Relaxed structures: R3m MoS2(0001) on F-43m SiC(111)B

4 cells of MoS2(0001) on 4 of SiC(111)B, with [11-20] along [10-1]; the film is strained by −3.2% and −3.2% in the plane and +1.9% along its normal. The learned potential PET-MAD placed the film on the substrate, for up to three pairs of terminations. DFT then relaxed up to 6 Å on each side of the interface, with the rest of the substrate held and the rest of the film rigid, and the same atoms of each slab alone.

The strained slab of R3m MoS2(0001) alone (16 Mo and 32 S atoms), relaxed in r2SCAN+rVV10:
48
Lattice="6.1523 0 0 -3.0762 5.3281 0 0 0 35.84" pbc="T T F"
S 1.542 0.869 6.97
S 4.619 0.869 6.969
S 0.005 3.533 6.97
S 3.08 3.533 6.97
Mo 1.541 2.643 8.556
Mo 4.618 2.644 8.555
Mo 0.004 5.308 8.555
Mo 3.08 5.308 8.556
S 1.542 0.869 10.142
S 4.618 0.869 10.141
S 0.004 3.533 10.141
S 3.081 3.533 10.142
S 0.004 1.765 13.176
S 3.08 1.765 13.176
S -1.534 4.429 13.176
S 1.542 4.429 13.176
Mo 1.542 0.877 14.762
Mo 4.619 0.877 14.762
Mo 0.004 3.541 14.762
Mo 3.08 3.541 14.762
S 0.005 1.766 16.348
S 3.081 1.766 16.348
S -1.534 4.43 16.348
S 1.543 4.43 16.348
S 1.543 2.653 19.495
S 4.619 2.653 19.495
S 0.004 5.317 19.495
S 3.08 5.317 19.495
Mo 0.004 1.765 21.081
Mo 3.081 1.765 21.081
Mo -1.534 4.429 21.081
Mo 1.542 4.429 21.081
S 1.543 2.654 22.667
S 4.619 2.654 22.667
S 0.005 5.318 22.667
S 3.081 5.318 22.667
S 1.537 0.887 25.698
S 4.614 0.887 25.698
S -0.001 3.551 25.698
S 3.075 3.551 25.698
Mo 1.537 2.661 27.283
Mo 4.613 2.661 27.283
Mo -0.001 5.325 27.283
Mo 3.075 5.325 27.283
S 1.537 0.887 28.871
S 4.614 0.887 28.871
S -0.001 3.551 28.871
S 3.076 3.551 28.871

The interface (36 C, 16 Mo, 32 S and 36 Si atoms), relaxed in r2SCAN+rVV10:
120
Lattice="6.1523 0 0 -3.0762 5.3281 0 0 0 60.48" pbc="T T F"
C 3.077 1.777 7.27
Si 0.002 3.551 7.913
Si 1.597 0.923 8.161
Si 4.556 0.923 8.162
Si 3.076 3.485 8.16
C 0 1.791 8.62
C -1.524 4.432 8.615
C 1.525 4.432 8.618
C 3.077 1.776 8.975
Si 0 1.783 10.593
Si -1.533 4.436 10.591
Si 1.532 4.436 10.592
Si 3.076 1.774 10.751
C 6.152 0 11.198
C -1.523 2.673 11.245
C 1.521 2.672 11.244
C -0.001 5.307 11.245
Si 0 0 13.132
Si 3.076 0 13.132
Si -1.538 2.664 13.132
Si 1.538 2.664 13.132
C 1.538 0.888 13.76
C 4.614 0.888 13.76
C 0 3.552 13.76
C 3.076 3.552 13.76
Si 1.538 0.888 15.644
Si 4.614 0.888 15.644
Si 0 3.552 15.644
Si 3.076 3.552 15.644
C 0 1.776 16.272
C 3.076 1.776 16.272
C -1.538 4.44 16.272
C 1.538 4.44 16.272
Si 0 1.776 18.156
Si 3.076 1.776 18.156
Si -1.538 4.44 18.156
Si 1.538 4.44 18.156
C 0 0 18.784
C 3.076 0 18.784
C -1.538 2.664 18.784
C 1.538 2.664 18.784
Si 0 0 20.667
Si 3.076 0 20.667
Si -1.538 2.664 20.667
Si 1.538 2.664 20.667
C 1.538 0.888 21.295
C 4.614 0.888 21.295
C 0 3.552 21.295
C 3.076 3.552 21.295
Si 1.538 0.888 23.179
Si 4.614 0.888 23.179
Si 0 3.552 23.179
Si 3.076 3.552 23.179
C 0 1.776 23.794
C 3.076 1.776 23.807
C -1.538 4.44 23.795
C 1.538 4.44 23.795
Si -0.001 1.772 25.691
Si 3.076 1.776 25.71
Si -1.542 4.442 25.692
Si 1.541 4.443 25.691
C 0 0 26.288
C -1.524 2.672 26.305
C 1.522 2.673 26.304
C 0 5.312 26.305
Si 3.073 0.07 28.217
Si 1.602 2.627 28.211
Si 4.553 2.632 28.217
Si 6.15 0.001 28.262
C 1.523 0.882 28.706
C 4.624 0.882 28.704
C 3.074 3.568 28.706
S 0.009 1.769 31.376
S 3.085 1.769 31.373
S -1.53 4.434 31.376
S 1.547 4.434 31.376
Mo -1.532 2.656 32.96
Mo 1.55 2.656 32.96
Mo -3.068 5.322 32.955
Mo 0.009 5.325 32.96
S 0.009 1.769 34.55
S -1.531 4.434 34.55
S 1.548 4.434 34.549
S 3.085 1.769 34.554
S 1.548 0.882 37.687
S 4.624 0.882 37.687
S 0.01 3.546 37.687
S 3.086 3.546 37.687
Mo 0.01 1.77 39.273
Mo 3.086 1.77 39.273
Mo -1.528 4.434 39.273
Mo 1.548 4.434 39.273
S 1.547 0.883 40.859
S 4.623 0.883 40.859
S 0.009 3.547 40.859
S 3.085 3.547 40.859
S -1.528 2.659 44.006
S 1.548 2.659 44.006
S -3.066 5.323 44.006
S 0.01 5.323 44.006
Mo 1.548 0.882 45.592
Mo 4.624 0.882 45.592
Mo 0.01 3.546 45.592
Mo 3.086 3.546 45.592
S -1.529 2.659 47.178
S 1.547 2.659 47.178
S -3.067 5.323 47.178
S 0.009 5.323 47.178
S -0.002 1.771 50.208
S 3.074 1.771 50.208
S -1.54 4.435 50.208
S 1.536 4.435 50.208
Mo 1.538 2.658 51.794
Mo 4.614 2.658 51.794
Mo 0 5.322 51.794
Mo 3.076 5.322 51.794
S -0.001 1.771 53.381
S 3.075 1.771 53.381
S -1.539 4.435 53.381
S 1.537 4.435 53.381
